Relaxed point defects in CdSe (P63mc)

Each is one defect in a periodic cell, named by the atoms that it adds and removes. Nearby atoms may have rearranged, and its site needn't be the most stable one. Unless it was free, the lattice is the bulk crystal's, which may come from another functional.

One interstitial C atom (CCd48Se48), relaxed in r2SCAN:
97
Lattice="0 0 14.152 13.0236 7.5192 0 0 15.0384 0" pbc="T T T"
Cd 4.364 10.016 0.036
Cd 10.844 13.785 0.007
Cd 4.309 17.521 0.025
Cd 10.845 6.326 0.28
C 10.888 6.871 2.419
Se 0.109 2.638 2.592
Se 2.187 6.25 2.635
Se 6.515 6.256 2.619
Se 0.038 9.914 2.609
Se 8.66 10.089 2.604
Se 6.503 13.725 2.647
Se 2.17 13.791 2.623
Se 8.622 17.367 2.596
Se 4.367 9.992 2.694
Se 10.859 13.81 2.661
Se 4.342 17.519 2.683
Cd 10.931 8.899 3.308
Cd 4.339 5.004 3.508
Cd 2.213 8.712 3.545
Cd 4.332 12.511 3.513
Cd 8.705 12.553 3.538
Cd 6.453 16.183 3.546
Cd 2.145 1.26 3.552
Cd 0.002 5.084 3.56
Cd 6.577 8.767 3.554
Cd 10.852 16.31 3.568
Cd 0.413 12.224 3.737
Cd 8.227 19.666 3.719
Se 10.8 20.681 3.753
Se 10.861 8.868 6.028
Se 4.315 5.008 6.171
Se 2.178 8.756 6.207
Se 6.523 8.76 6.201
Se 4.35 12.514 6.174
Se 8.688 12.539 6.184
Se 13.018 12.551 6.205
Se 2.153 16.274 6.2
Se 6.493 16.264 6.201
Se 10.848 16.321 6.215
Se 8.535 4.936 6.321
Se 0.116 12.466 6.333
Cd 10.833 6.306 6.693
Cd 8.715 10.02 7.038
Cd 4.328 2.508 7.056
Cd 2.164 6.259 7.091
Cd 4.35 10.018 7.071
Cd 12.998 10.026 7.054
Cd 6.513 13.757 7.068
Cd 10.846 13.799 7.055
Cd 6.414 6.289 7.161
Cd 0.019 9.955 7.174
Cd 2.254 13.806 7.157
Cd 8.653 17.468 7.17
Se 10.844 6.277 9.49
Se 2.179 6.265 9.748
Se 4.343 10.021 9.733
Se 8.683 10.011 9.699
Se 13.022 10.019 9.707
Se 6.504 13.764 9.728
Se 10.846 13.782 9.714
Se 4.341 17.543 9.719
Se 6.509 6.261 9.804
Se 2.164 13.78 9.801
Se 8.683 17.538 9.81
Se 13.013 17.539 9.816
Cd 2.171 1.268 10.619
Cd 8.766 5.061 10.589
Cd 10.851 8.715 10.558
Cd 2.184 8.769 10.633
Cd 6.515 8.787 10.639
Cd 4.341 12.514 10.648
Cd 8.687 12.507 10.586
Cd 13.014 12.523 10.585
Cd 6.492 16.267 10.611
Cd 12.924 20.102 10.578
Cd 4.334 4.992 10.653
Cd 10.846 16.256 10.667
Se 10.855 8.764 13.211
Se 13.013 12.564 13.245
Se 2.149 1.245 13.278
Se 4.336 4.994 13.309
Se 2.188 8.786 13.292
Se 6.518 8.759 13.293
Se 4.338 12.52 13.305
Se 8.68 12.552 13.25
Se 6.48 16.29 13.273
Se 10.849 16.295 13.318
Se 8.779 20.092 13.273
Se 12.925 20.1 13.262
Cd 6.557 6.223 14.088
Cd 2.16 6.272 14.135
Cd 8.714 10.036 14.095
Cd 0.01 10.074 14.079
Cd 12.989 10.051 14.09
Cd 2.123 13.752 14.083
Cd 6.516 13.79 14.148
Cd 8.652 17.579 14.075

One interstitial Ni atom (Cd24NiSe24, charge +2, atomic moments summing to 1.7 μB), loosely relaxed in r2SCAN:
49
Lattice="8.6824 0 -7.076 -4.3412 7.5192 -7.076 4.3412 7.5192 7.076" pbc="T T T"
Ni 4.354 7.527 -11.886
Se 4.32 4.994 -7.898
Se 2.158 8.782 -7.902
Se 6.513 8.766 -7.905
Cd 2.158 6.27 -7.072
Cd 6.495 6.254 -7.075
Cd 4.339 10.024 -7.074
Se 8.693 2.375 -4.459
Se 4.291 2.556 -4.462
Se -2.275 6.347 -4.452
Se 8.695 9.961 -4.461
Se 0.08 10.071 -4.463
Se 6.514 6.22 -4.427
Se 2.132 6.316 -4.425
Se 4.409 10.057 -4.427
Se 6.648 13.862 -4.448
Cd 4.3 5.05 -3.553
Cd 0.094 4.955 -3.488
Cd 8.703 5.106 -3.49
Cd 6.532 8.726 -3.55
Cd 2.234 8.817 -3.546
Cd 4.262 12.5 -3.483
Cd 6.334 1.361 -3.414
Cd -1.969 8.887 -3.415
Cd 8.698 12.325 -3.409
Se 2.162 1.258 -0.931
Se -0.03 5.008 -0.872
Se 4.328 5.011 -0.909
Se 8.679 4.995 -0.872
Se 2.166 8.763 -0.905
Se 6.498 8.76 -0.907
Se 10.829 8.753 -0.929
Se 0.005 12.518 -0.929
Se 4.345 12.537 -0.868
Cd -0.024 2.481 -0.123
Cd 2.165 6.262 -0.054
Cd 6.489 6.26 -0.055
Cd 10.864 6.251 -0.108
Cd 4.333 10.004 -0.05
Cd 2.157 13.793 -0.112
Cd 4.301 2.523 -0.035
Cd 0.026 10.03 -0.034
Cd 8.665 9.976 -0.034
Se 2.192 6.206 2.608
Se 6.571 6.311 2.608
Se 4.295 10.045 2.612
Cd 4.41 5.052 3.486
Cd 2.181 8.707 3.485
Cd 6.474 8.809 3.483

One interstitial Ni atom (Cd24NiSe24, charge +4), relaxed in r2SCAN:
49
Lattice="8.6824 0 -7.076 -4.3412 7.5192 -7.076 4.3412 7.5192 7.076" pbc="T T T"
Ni 4.192 7.32 -11.753
Se 4.321 5.001 -7.879
Se 2.168 8.776 -7.903
Se 6.54 8.804 -7.845
Cd 2.157 6.274 -7.075
Cd 6.496 6.277 -7.099
Cd 4.332 10.037 -7.09
Se 8.75 2.033 -4.572
Se 4.354 2.506 -4.465
Se 6.475 6.269 -4.46
Se -2.412 6.461 -4.489
Se 0.058 10.047 -4.486
Se 4.35 10.07 -4.45
Se 6.543 13.767 -4.47
Se 2.19 6.313 -4.434
Se 8.677 9.984 -4.443
Cd 4.333 5.003 -3.551
Cd 6.471 8.776 -3.556
Cd 2.203 8.801 -3.535
Cd 6.383 1.308 -3.401
Cd 0.312 4.854 -3.41
Cd 8.698 5.488 -3.41
Cd 8.695 12.329 -3.37
Cd 4.155 12.471 -3.44
Cd -1.944 8.91 -3.313
Se 2.215 1.27 -0.988
Se 10.821 8.757 -0.967
Se 4.331 5.024 -0.922
Se 8.68 5.017 -0.872
Se 2.169 8.781 -0.909
Se 6.512 8.775 -0.92
Se 0.009 12.536 -0.938
Se -0.03 4.993 -0.841
Se 4.331 12.547 -0.843
Cd 0.005 2.432 -0.188
Cd 4.324 2.546 -0.056
Cd 2.174 6.282 -0.078
Cd 6.484 6.282 -0.06
Cd 10.878 6.273 -0.109
Cd 4.352 10.01 -0.065
Cd 2.152 13.831 -0.115
Cd 8.684 9.982 -0.029
Cd 0.074 10.078 0.001
Se 2.225 6.255 2.573
Se 6.516 6.28 2.586
Se 4.328 10.044 2.588
Cd 6.504 8.771 3.448
Cd 4.367 5.016 3.507
Cd 2.194 8.753 3.469

One interstitial Ni atom (Cd24NiSe24, charge +1, atomic moments summing to 0.9 μB), relaxed in r2SCAN:
49
Lattice="8.6824 0 -7.076 -4.3412 7.5192 -7.076 4.3412 7.5192 7.076" pbc="T T T"
Cd 4.28 5.04 -10.585
Cd 2.161 8.727 -10.61
Se 2.164 8.763 -7.963
Se 4.308 4.997 -7.941
Se 6.497 8.755 -7.805
Cd 8.526 2.559 -7.202
Cd 2.162 6.276 -7.061
Cd 0.037 10.039 -7.051
Cd 6.47 13.759 -7.073
Cd 6.473 6.208 -7.041
Cd 4.294 10.034 -7.042
Cd 8.7 10.011 -7.019
Ni -2.833 8.392 -5.749
Se 8.736 2.373 -4.47
Se 4.358 2.511 -4.401
Se 6.542 6.213 -4.395
Se 2.184 6.292 -4.409
Se -2.276 6.398 -4.44
Se 4.392 10.016 -4.397
Se 0.113 10.07 -4.393
Se 8.689 10.061 -4.382
Se 6.466 13.768 -4.426
Cd 8.728 4.959 -3.564
Cd -0.017 5.101 -3.608
Cd 10.826 8.751 -3.556
Cd 4.341 5.012 -3.524
Cd 6.552 8.736 -3.533
Cd 2.252 8.778 -3.492
Cd 4.327 12.508 -3.515
Cd -1.957 8.907 -3.281
Se 2.184 1.258 -0.867
Se -0.04 5.041 -0.942
Se 4.326 5.001 -0.872
Se 8.66 4.978 -0.913
Se 6.482 8.749 -0.872
Se 10.768 8.731 -0.902
Se -0.077 12.482 -0.907
Se 4.349 12.501 -0.857
Se 2.156 8.752 -0.848
Cd 2.123 13.618 -0.088
Cd 2.152 6.238 -0.018
Cd 6.505 6.245 -0.014
Cd 4.326 9.988 0.024
Cd 8.628 10.013 0.011
Se 2.171 6.25 2.635
Se 6.532 6.288 2.659
Se 4.295 10.08 2.689
Cd 6.488 8.805 3.413
Cd 4.359 5.061 3.518

One interstitial Ni atom (Cd24NiSe24, charge +3, atomic moments summing to 1 μB), loosely relaxed in r2SCAN:
49
Lattice="8.6824 0 -7.076 -4.3412 7.5192 -7.076 4.3412 7.5192 7.076" pbc="T T T"
Ni 4.321 7.471 -11.981
Se 4.323 4.995 -7.903
Se 2.151 8.773 -7.906
Se 6.534 8.777 -7.896
Cd 2.161 6.266 -7.068
Cd 6.505 6.258 -7.1
Cd 4.34 10.015 -7.095
Se 8.685 2.317 -4.459
Se 4.285 2.549 -4.465
Se 6.498 6.244 -4.452
Se 0.058 10.065 -4.456
Se -2.292 6.345 -4.447
Se 2.149 6.317 -4.426
Se 8.692 9.959 -4.444
Se 4.383 10.063 -4.447
Se 6.628 13.857 -4.443
Cd 4.313 5.042 -3.556
Cd 6.497 8.748 -3.559
Cd 0.155 4.928 -3.468
Cd 8.694 5.215 -3.491
Cd 2.216 8.816 -3.544
Cd 4.244 12.499 -3.488
Cd 6.339 1.363 -3.418
Cd -1.99 8.873 -3.406
Cd 8.697 12.338 -3.416
Se 2.17 1.256 -0.93
Se -0.018 4.996 -0.863
Se 4.331 5.011 -0.919
Se 8.667 4.992 -0.889
Se 2.171 8.767 -0.906
Se 6.506 8.759 -0.918
Se 10.839 8.752 -0.923
Se 0.006 12.534 -0.906
Se 4.351 12.531 -0.874
Cd -0.006 2.475 -0.086
Cd 10.839 6.245 -0.095
Cd 2.177 6.267 -0.054
Cd 2.184 13.794 -0.085
Cd 4.311 2.528 -0.025
Cd 6.49 6.266 -0.046
Cd 4.348 10.006 -0.05
Cd 8.681 9.983 -0.033
Cd 0.049 10.05 -0.008
Se 2.205 6.229 2.602
Se 6.543 6.297 2.607
Se 4.307 10.041 2.605
Cd 4.385 5.035 3.519
Cd 2.192 8.723 3.499
Cd 6.479 8.785 3.485

One interstitial Ni atom (Cd48NiSe48), loosely relaxed in r2SCAN:
97
Lattice="0 0 14.152 13.0236 7.5192 0 0 15.0384 0" pbc="T T T"
Cd 2.171 6.263 0.007
Cd 6.516 6.278 0.005
Cd 10.862 6.278 0.005
Cd 4.324 10.021 0.007
Cd 8.648 10.038 0.006
Cd 6.503 13.794 0.008
Cd 10.834 13.787 0.007
Cd 13.014 17.524 0.006
Cd 8.691 17.552 0.005
Cd 4.391 2.537 0.063
Ni 1.452 0.848 1.285
Se 0.051 2.379 2.636
Se 2.07 13.91 2.636
Se 4.474 2.584 2.719
Se 2.166 6.257 2.663
Se 6.524 6.318 2.661
Se 10.812 6.25 2.658
Se 0.009 10.049 2.661
Se 8.697 10.029 2.661
Se 4.314 10.062 2.662
Se 6.496 13.789 2.663
Se 10.864 13.756 2.662
Se 8.731 17.538 2.662
Cd 0.013 4.927 3.487
Cd 8.656 5.004 3.544
Cd 10.855 8.745 3.545
Cd 2.161 8.77 3.53
Cd 6.499 8.821 3.535
Cd 8.67 12.532 3.531
Cd 4.257 12.602 3.483
Cd 10.888 16.269 3.534
Cd 12.991 20.078 3.55
Cd 4.366 5.084 3.561
Cd 6.589 16.279 3.565
Cd 2.354 1.373 3.706
Se 0.002 5.002 6.163
Se 4.346 5.029 6.217
Se 8.675 5.015 6.203
Se 2.168 8.772 6.19
Se 6.504 8.787 6.195
Se 10.853 8.778 6.205
Se -0.001 12.538 6.208
Se 4.325 12.548 6.16
Se 8.677 12.538 6.191
Se 6.527 16.294 6.22
Se 10.858 16.287 6.194
Se 2.199 1.277 6.288
Cd 4.39 2.538 7.125
Cd 2.16 6.268 7.07
Cd 6.518 6.287 7.084
Cd 10.846 6.269 7.075
Cd 0.001 10.024 7.069
Cd 4.331 10.043 7.059
Cd 8.676 10.034 7.068
Cd 13.009 10.041 7.092
Cd 2.172 13.776 7.091
Cd 6.501 13.779 7.071
Cd 10.857 13.778 7.061
Cd 8.701 17.549 7.085
Se 2.169 6.27 9.733
Se 6.515 6.277 9.743
Se 10.842 6.267 9.731
Se 0 10.014 9.726
Se 4.335 10.031 9.722
Se 8.665 10.04 9.725
Se 6.508 13.788 9.733
Se 10.848 13.787 9.723
Se 8.69 17.551 9.744
Se 4.355 2.519 9.786
Se 13.004 10.037 9.755
Se 2.167 13.774 9.753
Cd 2.163 1.256 10.585
Cd 4.343 5.037 10.634
Cd 8.678 5.016 10.628
Cd 2.171 8.776 10.615
Cd 6.504 8.784 10.617
Cd 10.823 8.774 10.593
Cd 4.347 12.527 10.618
Cd 8.68 12.538 10.615
Cd 13.018 12.55 10.615
Cd 6.53 16.288 10.632
Cd 10.856 16.289 10.617
Cd 13.005 20.036 10.589
Se 10.788 8.771 13.244
Se 12.982 20.009 13.24
Se 2.249 1.311 13.281
Se 4.347 5.029 13.29
Se 8.681 5.018 13.286
Se 2.162 8.766 13.275
Se 6.49 8.779 13.275
Se 4.335 12.528 13.282
Se 8.668 12.538 13.274
Se 13.01 12.545 13.28
Se 6.527 16.295 13.288
Se 10.845 16.283 13.275
Cd 12.948 10.042 14.06
Cd 2.136 13.728 14.061

One interstitial Fe atom (Cd24FeSe24, charge +2, atomic moments summing to 3.7 μB), relaxed in r2SCAN:
49
Lattice="8.6824 0 -7.076 -4.3412 7.5192 -7.076 4.3412 7.5192 7.076" pbc="T T T"
Fe 4.366 7.528 -11.883
Se 4.324 5.008 -7.896
Se 2.151 8.785 -7.89
Se 6.518 8.763 -7.899
Cd 2.157 6.273 -7.068
Cd 6.505 6.253 -7.071
Cd 4.345 10.019 -7.08
Se 8.689 2.391 -4.463
Se 4.303 2.548 -4.455
Se -2.252 6.327 -4.468
Se 8.691 9.975 -4.452
Se 0.07 10.051 -4.452
Se 6.636 13.852 -4.474
Se 6.506 6.241 -4.428
Se 2.158 6.305 -4.425
Se 4.4 10.037 -4.434
Cd 0.15 4.933 -3.485
Cd 4.319 5.036 -3.54
Cd 8.704 5.172 -3.506
Cd 6.532 8.742 -3.532
Cd 2.229 8.802 -3.538
Cd 4.222 12.465 -3.497
Cd 6.336 1.348 -3.395
Cd -1.985 8.874 -3.407
Cd 8.697 12.343 -3.406
Se 2.163 1.263 -0.931
Se -0.025 5.008 -0.876
Se 4.33 5.013 -0.901
Se 8.673 4.985 -0.893
Se 2.159 8.762 -0.9
Se 6.486 8.763 -0.895
Se 10.805 8.767 -0.931
Se 0.004 12.516 -0.93
Se 4.358 12.532 -0.886
Cd -0.038 2.476 -0.134
Cd 6.496 6.26 -0.055
Cd 10.852 6.257 -0.141
Cd 2.169 13.789 -0.14
Cd 4.296 2.532 -0.022
Cd 2.168 6.262 -0.048
Cd 0.024 10.031 -0.023
Cd 4.318 10.008 -0.042
Cd 8.639 9.998 -0.029
Se 2.205 6.227 2.609
Se 6.556 6.302 2.605
Se 4.309 10.037 2.615
Cd 4.401 5.03 3.488
Cd 2.181 8.73 3.49
Cd 6.49 8.799 3.485

One interstitial Fe atom (Cd24FeSe24, charge +4), relaxed in r2SCAN:
49
Lattice="8.6824 0 -7.076 -4.3412 7.5192 -7.076 4.3412 7.5192 7.076" pbc="T T T"
Fe 5.167 7.984 -12.366
Se 3.186 6.837 -11.997
Cd 4.468 4.959 -10.551
Se 4.279 5.008 -7.97
Se 1.999 8.776 -7.99
Se 6.395 8.758 -7.818
Cd 8.31 2.671 -7.121
Cd 6.41 6.245 -7.052
Cd 2.189 6.321 -7.1
Cd 4.172 10.003 -7.112
Cd -0.169 9.946 -6.984
Cd 8.619 9.926 -7.022
Se 4.439 2.565 -4.504
Se 2.235 6.311 -4.466
Se 4.435 10.003 -4.472
Se 8.917 2.469 -4.383
Se 6.504 6.266 -4.414
Se 0.268 10.113 -4.41
Se 8.68 10.066 -4.407
Se -2.065 6.497 -4.346
Cd 6.51 1.339 -3.499
Cd 4.349 5.033 -3.526
Cd 2.34 8.741 -3.467
Cd 6.559 8.769 -3.491
Cd 0.335 4.927 -3.427
Cd 8.713 5.345 -3.427
Cd 3.902 12.238 -3.349
Cd -1.715 9.05 -3.208
Se 10.703 8.786 -0.992
Se -0.035 12.365 -0.971
Se 4.236 4.864 -0.901
Se -0.057 5.091 -0.86
Se 2.108 8.737 -0.855
Se 6.419 8.686 -0.85
Se 8.661 4.985 -0.849
Se 4.381 12.483 -0.829
Cd 10.88 6.257 -0.301
Se 1.783 1.034 -0.236
Cd 6.405 6.143 -0.104
Cd 8.559 10.007 -0.094
Cd 2.189 6.253 -0.015
Cd 4.268 9.952 -0.01
Cd 2.122 13.397 0.007
Se 2.214 6.277 2.621
Se 6.552 6.28 2.576
Se 4.313 10.072 2.661
Cd 6.563 8.828 2.939
Cd 4.375 5.09 3.487
Cd 2.154 8.777 3.456

One interstitial Fe atom (Cd24FeSe24, atomic moments summing to 2.3 μB), loosely relaxed in r2SCAN:
49
Lattice="8.6824 0 -7.076 -4.3412 7.5192 -7.076 4.3412 7.5192 7.076" pbc="T T T"
Fe 4.405 7.579 -11.522
Cd 4.373 5.009 -10.479
Cd 2.153 8.803 -10.477
Cd 6.571 8.817 -10.452
Se 4.323 4.981 -7.856
Se 2.14 8.778 -7.851
Se 6.534 8.764 -7.834
Cd 6.497 6.238 -7.025
Cd 2.158 6.262 -7.026
Cd 4.338 10.005 -7.025
Se 8.687 2.511 -4.566
Se -2.168 6.291 -4.584
Se 6.56 13.813 -4.556
Se 4.388 2.508 -4.419
Se 2.153 6.277 -4.38
Se 6.508 6.266 -4.379
Se -0.013 10.007 -4.421
Se 4.358 10.048 -4.38
Se 8.687 10.082 -4.406
Cd 4.376 12.565 -3.558
Cd -0.016 5.006 -3.545
Cd 4.326 5.007 -3.537
Cd 8.689 5.027 -3.532
Cd 2.175 8.796 -3.541
Cd 6.542 8.786 -3.548
Se 2.165 1.258 -1.001
Se 10.82 8.743 -0.994
Se 0.004 12.499 -1.001
Se -0.049 5.007 -0.909
Se 4.32 4.996 -0.883
Se 8.671 4.96 -0.897
Se 2.157 8.767 -0.886
Se 6.516 8.757 -0.891
Se 4.371 12.537 -0.919
Cd -0.03 2.459 -0.159
Cd 2.155 13.786 -0.18
Cd 2.137 6.248 -0.061
Cd 6.505 6.246 -0.056
Cd 10.867 6.24 -0.149
Cd 4.341 10.02 -0.067
Cd 4.271 2.497 0.006
Cd 8.698 9.968 0.008
Cd 0.029 10.06 0.025
Se 2.16 6.246 2.597
Se 6.551 6.272 2.6
Se 4.336 10.045 2.591
Cd 4.365 5.019 3.421
Cd 2.17 8.765 3.428
Cd 6.52 8.794 3.423

One interstitial Fe atom (Cd24FeSe24, charge +1, atomic moments summing to 2.9 μB), loosely relaxed in r2SCAN:
49
Lattice="8.6824 0 -7.076 -4.3412 7.5192 -7.076 4.3412 7.5192 7.076" pbc="T T T"
Fe 4.196 7.676 -11.721
Se 4.335 4.991 -7.907
Se 2.161 8.779 -7.904
Se 6.528 8.761 -7.904
Cd 6.517 6.241 -7.078
Cd 2.167 6.263 -7.075
Cd 4.348 10.022 -7.08
Se 8.805 2.535 -4.484
Se -2.298 6.344 -4.479
Se 6.577 13.71 -4.467
Se 4.35 2.523 -4.44
Se 2.127 6.278 -4.426
Se 6.475 6.259 -4.426
Se 0.082 10.037 -4.449
Se 8.711 9.958 -4.445
Se 4.385 10.054 -4.428
Cd -0.03 5.019 -3.555
Cd 4.295 5.023 -3.549
Cd 8.658 5.129 -3.508
Cd 2.235 8.778 -3.549
Cd 6.524 8.763 -3.546
Cd 4.257 12.523 -3.516
Cd 6.43 1.308 -3.439
Cd -2.01 8.864 -3.432
Cd 8.686 12.364 -3.441
Se 2.188 1.244 -0.946
Se -0.025 4.996 -0.912
Se 4.331 5.012 -0.9
Se 8.689 4.999 -0.883
Se 2.176 8.755 -0.902
Se 6.511 8.766 -0.897
Se 10.842 8.751 -0.93
Se 0.02 12.502 -0.944
Se 4.356 12.525 -0.887
Cd 0.006 2.469 -0.11
Cd 10.891 6.244 -0.086
Cd 2.17 13.779 -0.095
Cd 4.312 2.52 -0.022
Cd 2.153 6.25 -0.047
Cd 6.505 6.26 -0.048
Cd 0.032 10.023 -0.016
Cd 4.338 10.004 -0.034
Cd 8.685 9.985 -0.017
Se 2.174 6.224 2.613
Se 6.526 6.305 2.609
Se 4.322 10.051 2.621
Cd 4.372 5.023 3.479
Cd 2.204 8.722 3.494
Cd 6.504 8.809 3.479

One interstitial Fe atom (Cd24FeSe24, charge +3, atomic moments summing to 4.4 μB), relaxed in r2SCAN:
49
Lattice="8.6824 0 -7.076 -4.3412 7.5192 -7.076 4.3412 7.5192 7.076" pbc="T T T"
Fe 4.352 7.535 -12.206
Se 4.334 4.984 -7.904
Se 2.149 8.772 -7.908
Se 6.523 8.782 -7.908
Cd 2.19 6.274 -7.075
Cd 6.476 6.277 -7.082
Cd 4.334 9.998 -7.085
Se 8.689 2.325 -4.486
Se -2.328 6.377 -4.489
Se 6.695 13.884 -4.502
Se 4.281 2.551 -4.426
Se 6.477 6.246 -4.443
Se 2.157 6.322 -4.437
Se 4.4 10.026 -4.444
Se 8.697 9.954 -4.427
Se 0.086 10.071 -4.432
Cd 2.141 1.276 -3.546
Cd 0.196 4.914 -3.492
Cd 4.304 5.047 -3.527
Cd 8.67 5.229 -3.501
Cd 6.521 8.739 -3.525
Cd 2.231 8.803 -3.52
Cd 4.165 12.422 -3.485
Cd 6.331 1.351 -3.41
Cd -1.971 8.893 -3.411
Cd 8.694 12.328 -3.409
Se 2.152 1.253 -0.866
Se 4.321 5.004 -0.89
Se 8.623 4.966 -0.898
Se -0.023 5.079 -0.89
Se 2.176 8.776 -0.885
Se 6.512 8.755 -0.888
Se 10.847 8.755 -0.87
Se 0.007 12.522 -0.877
Se 4.403 12.503 -0.885
Cd -0.021 2.578 -0.182
Cd 10.793 6.207 -0.189
Cd 2.23 13.746 -0.181
Cd 4.321 2.529 0
Cd 2.191 6.285 -0.03
Cd 6.465 6.266 -0.031
Cd 0.034 10.011 0.004
Cd 4.35 9.981 -0.023
Cd 8.653 9.985 0.004
Se 2.199 6.223 2.634
Se 6.544 6.311 2.634
Se 4.305 10.023 2.641
Cd 4.391 5.043 3.522
Cd 2.182 8.72 3.526
